Relaxed structures from a DFT study of these cases:
- the reaction Mg* + Hhfac(g) → Mg(hfac)* + H* (on O) at a top Mg atom (originally bonded to 5 O) on bare MgO(100)
- a top Mg atom (originally bonded to 5 O) carrying 1 hfac (the surface has 1 H on its O atoms) on bare MgO(100)

They can include metastable forms and reference structures, such as a clean host or a free molecule. Learned potentials proposed many of the starting structures, and made any amorphous part.

A slab (C5F6H2Mg48O50), relaxed in r2SCAN+rVV10 with the first 32 atoms held:
111
Lattice="11.8655 0 0 0 11.8655 0 0 0 25" pbc="T T F"
O 1.464 1.476 6
O 4.431 1.476 6
O 7.397 1.476 6
O 10.364 1.476 6
Mg 2.948 2.96 6.04
Mg 5.915 2.96 6.04
Mg 8.881 2.96 6.04
Mg 11.847 2.96 6.04
O 1.464 4.442 6
O 4.431 4.442 6
O 7.397 4.442 6
O 10.364 4.442 6
Mg 2.948 5.926 6.04
Mg 5.915 5.926 6.04
Mg 8.881 5.926 6.04
Mg 11.847 5.926 6.04
O 1.464 7.408 6
O 4.431 7.408 6
O 7.397 7.408 6
O 10.364 7.408 6
Mg 2.948 8.892 6.04
Mg 5.915 8.892 6.04
Mg 8.881 8.892 6.04
Mg 11.847 8.892 6.04
O 1.464 10.375 6
O 4.431 10.375 6
O 7.397 10.375 6
O 10.364 10.375 6
Mg 2.948 11.859 6.04
Mg 5.915 11.859 6.04
Mg 8.881 11.859 6.04
Mg 11.847 11.859 6.04
Mg 1.451 1.462 8.11
Mg 4.437 1.475 8.13
Mg 7.396 1.475 8.125
Mg 10.361 1.475 8.118
O 2.958 2.969 8.128
O 5.903 2.974 8.149
O 8.878 2.96 8.119
O 11.845 2.955 8.117
Mg 1.463 4.448 8.13
Mg 4.431 4.443 8.078
Mg 7.398 4.436 8.13
Mg 10.367 4.443 8.119
O 2.963 5.915 8.149
O 5.908 5.919 8.129
O 8.878 5.929 8.117
O 11.849 5.927 8.123
Mg 1.464 7.407 8.125
Mg 4.424 7.409 8.129
Mg 7.411 7.422 8.106
Mg 10.369 7.409 8.12
O 2.949 8.889 8.119
O 5.917 8.89 8.117
O 8.884 8.895 8.115
O 11.846 8.893 8.116
Mg 1.464 10.373 8.118
Mg 4.432 10.378 8.119
Mg 7.398 10.38 8.121
Mg 10.364 10.375 8.114
O 2.944 11.856 8.117
O 5.916 11.86 8.122
O 8.882 11.857 8.116
O 11.841 11.853 8.113
O 1.437 1.448 10.216
O 4.408 1.481 10.21
O 7.419 1.462 10.227
O 10.36 1.474 10.236
Mg 2.859 2.87 10.175
Mg 8.893 2.961 10.202
Mg 11.825 2.953 10.217
O 1.469 4.42 10.209
O 10.359 4.444 10.226
O 7.392 4.459 10.239
Mg 8.899 5.928 10.199
Mg 11.837 5.927 10.226
Mg 5.996 6.008 10.173
O 1.451 7.43 10.228
O 4.448 7.404 10.239
O 7.418 7.429 10.227
O 10.364 7.411 10.237
Mg 2.949 8.904 10.201
Mg 5.916 8.91 10.199
Mg 8.888 8.899 10.199
Mg 11.846 8.894 10.201
O 1.463 10.372 10.236
O 4.433 10.37 10.227
O 7.4 10.376 10.237
O 10.364 10.375 10.235
Mg 2.941 11.836 10.217
Mg 5.916 11.848 10.227
Mg 8.883 11.857 10.201
Mg 11.84 11.851 10.195
Mg 5.993 2.893 10.311
O 4.451 4.463 10.281
Mg 2.882 6.004 10.312
H 4.47 4.477 11.258
O 5.305 3.152 12.433
O 3.138 5.318 12.433
F 5.617 0.507 12.641
F 0.493 5.628 12.641
F 3.458 0.235 12.72
F 0.222 3.468 12.72
C 4.287 2.517 12.764
C 2.505 4.299 12.763
C 2.96 2.973 12.911
C 4.479 1.025 13.142
C 1.011 4.49 13.141
H 2.227 2.239 13.216
F 4.542 0.893 14.471
F 0.88 4.553 14.471

A slab (C5F6H2Mg48O50), relaxed in r2SCAN+rVV10 with the first 32 atoms held:
111
Lattice="11.8655 0 0 0 11.8655 0 0 0 25" pbc="T T F"
O 1.464 1.476 6
O 4.431 1.476 6
O 7.397 1.476 6
O 10.364 1.476 6
Mg 2.948 2.96 6.04
Mg 5.915 2.96 6.04
Mg 8.881 2.96 6.04
Mg 11.847 2.96 6.04
O 1.464 4.442 6
O 4.431 4.442 6
O 7.397 4.442 6
O 10.364 4.442 6
Mg 2.948 5.926 6.04
Mg 5.915 5.926 6.04
Mg 8.881 5.926 6.04
Mg 11.847 5.926 6.04
O 1.464 7.408 6
O 4.431 7.408 6
O 7.397 7.408 6
O 10.364 7.408 6
Mg 2.948 8.892 6.04
Mg 5.915 8.892 6.04
Mg 8.881 8.892 6.04
Mg 11.847 8.892 6.04
O 1.464 10.375 6
O 4.431 10.375 6
O 7.397 10.375 6
O 10.364 10.375 6
Mg 2.948 11.859 6.04
Mg 5.915 11.859 6.04
Mg 8.881 11.859 6.04
Mg 11.847 11.859 6.04
Mg 1.464 1.473 8.12
Mg 4.429 1.47 8.124
Mg 10.368 1.472 8.122
O 2.948 2.961 8.117
O 11.848 2.96 8.116
Mg 1.465 4.44 8.115
Mg 4.431 4.434 8.136
Mg 7.397 4.425 8.064
Mg 10.369 4.438 8.128
O 2.952 5.929 8.117
O 5.936 5.91 8.144
O 8.858 5.913 8.141
O 11.848 5.933 8.111
Mg 1.465 7.412 8.116
Mg 4.421 7.417 8.113
Mg 7.397 7.414 8.125
Mg 10.374 7.42 8.112
O 2.945 8.89 8.113
O 5.915 8.884 8.117
O 8.88 8.886 8.118
O 11.848 8.893 8.115
Mg 1.464 10.378 8.115
Mg 4.428 10.379 8.119
Mg 7.395 10.382 8.117
Mg 10.367 10.379 8.119
O 2.942 11.854 8.111
O 5.913 11.856 8.119
O 8.882 11.856 8.115
O 11.85 11.854 8.113
Mg 7.395 1.48 8.151
O 5.929 2.979 8.157
O 8.866 2.98 8.154
O 1.463 1.476 10.234
O 4.398 1.451 10.205
O 7.403 1.467 10.219
O 10.392 1.452 10.211
Mg 2.934 2.953 10.207
Mg 11.859 2.959 10.213
O 1.467 4.444 10.233
O 4.43 4.459 10.227
O 10.374 4.471 10.197
Mg 2.934 5.924 10.199
Mg 11.862 5.926 10.192
Mg 5.843 5.992 10.203
Mg 8.957 5.995 10.197
O 1.465 7.409 10.233
O 4.419 7.423 10.235
O 7.398 7.404 10.245
O 10.377 7.428 10.233
Mg 2.943 8.899 10.197
Mg 5.911 8.91 10.199
Mg 8.882 8.912 10.2
Mg 11.851 8.9 10.2
O 1.463 10.373 10.235
O 4.425 10.363 10.219
O 7.396 10.368 10.234
O 10.363 10.371 10.229
Mg 5.906 11.842 10.226
Mg 8.881 11.848 10.199
Mg 2.942 11.854 10.2
Mg 11.85 11.856 10.207
Mg 5.82 2.879 10.319
Mg 8.981 2.892 10.294
O 7.396 4.523 10.441
H 7.422 4.265 11.382
O 6.082 2.948 12.405
O 8.905 3.156 12.368
F 5.308 11.841 12.717
F 10.226 0.35 13.184
C 6.371 2.033 13.199
C 8.795 2.254 13.22
F 11.184 2.292 13.311
F 4.022 1.596 13.385
C 5.227 1.059 13.553
C 10.112 1.599 13.7
C 7.62 1.698 13.729
H 7.687 0.9 14.454
F 5.302 0.58 14.8
F 10.158 1.477 15.035

A slab (C5F6H2Mg48O50), relaxed in r2SCAN+rVV10 with the first 32 atoms held:
111
Lattice="11.8655 0 0 0 11.8655 0 0 0 25" pbc="T T F"
O 1.464 1.476 6
O 4.431 1.476 6
O 7.397 1.476 6
O 10.364 1.476 6
Mg 2.948 2.96 6.04
Mg 5.915 2.96 6.04
Mg 8.881 2.96 6.04
Mg 11.847 2.96 6.04
O 1.464 4.442 6
O 4.431 4.442 6
O 7.397 4.442 6
O 10.364 4.442 6
Mg 2.948 5.926 6.04
Mg 5.915 5.926 6.04
Mg 8.881 5.926 6.04
Mg 11.847 5.926 6.04
O 1.464 7.408 6
O 4.431 7.408 6
O 7.397 7.408 6
O 10.364 7.408 6
Mg 2.948 8.892 6.04
Mg 5.915 8.892 6.04
Mg 8.881 8.892 6.04
Mg 11.847 8.892 6.04
O 1.464 10.375 6
O 4.431 10.375 6
O 7.397 10.375 6
O 10.364 10.375 6
Mg 2.948 11.859 6.04
Mg 5.915 11.859 6.04
Mg 8.881 11.859 6.04
Mg 11.847 11.859 6.04
Mg 1.48 1.48 8.137
Mg 4.409 1.474 8.13
Mg 7.389 1.477 8.136
Mg 10.377 1.465 8.115
O 2.948 2.959 8.124
O 5.934 2.979 8.149
O 8.868 2.979 8.145
O 11.839 2.961 8.122
Mg 1.479 4.428 8.13
Mg 4.416 4.43 8.134
Mg 7.39 4.435 8.059
Mg 10.374 4.44 8.128
O 2.947 5.933 8.112
O 5.94 5.919 8.132
O 8.865 5.909 8.145
O 11.841 5.925 8.122
Mg 1.466 7.409 8.117
Mg 4.419 7.419 8.108
Mg 7.398 7.417 8.122
Mg 10.376 7.418 8.113
O 2.947 8.89 8.111
O 5.917 8.888 8.117
O 8.881 8.887 8.12
O 11.844 8.889 8.113
Mg 1.466 10.379 8.116
Mg 4.424 10.381 8.12
Mg 7.396 10.38 8.114
Mg 10.368 10.378 8.119
O 2.943 11.849 8.115
O 5.919 11.856 8.113
O 8.882 11.861 8.12
O 11.844 11.855 8.113
O 4.425 1.428 10.192
O 1.45 1.465 10.227
O 7.405 1.493 10.232
O 10.378 1.459 10.231
Mg 8.96 2.884 10.212
Mg 0.009 2.95 10.21
O 1.46 4.45 10.239
O 4.453 4.485 10.185
Mg 0.005 5.923 10.204
Mg 2.94 5.921 10.197
Mg 5.839 6.004 10.181
Mg 8.956 5.998 10.202
O 1.466 7.408 10.233
O 4.42 7.431 10.228
O 7.398 7.405 10.246
O 10.378 7.423 10.238
Mg 2.942 8.898 10.196
Mg 5.908 8.913 10.197
Mg 8.882 8.912 10.201
Mg 11.856 8.898 10.197
O 1.456 10.361 10.217
O 4.434 10.364 10.226
O 7.398 10.377 10.233
O 10.361 10.373 10.236
Mg 2.937 11.848 10.233
Mg 5.906 11.846 10.194
Mg 8.88 11.848 10.209
Mg 11.856 11.853 10.202
Mg 5.792 2.891 10.268
O 10.356 4.442 10.25
Mg 2.939 2.957 10.376
O 7.465 4.515 10.412
H 7.268 4.272 11.34
O 6.158 3.303 12.323
O 3.353 2.733 12.475
F 2.74 11.644 12.604
F 8.573 2.611 12.927
C 6.208 2.315 13.091
C 3.804 1.817 13.169
F 7.866 0.589 13.287
C 2.777 0.74 13.589
C 5.138 1.558 13.554
C 7.619 1.885 13.552
F 1.547 1.226 13.7
H 5.337 0.72 14.207
F 3.081 0.1 14.723
F 7.788 2.063 14.869
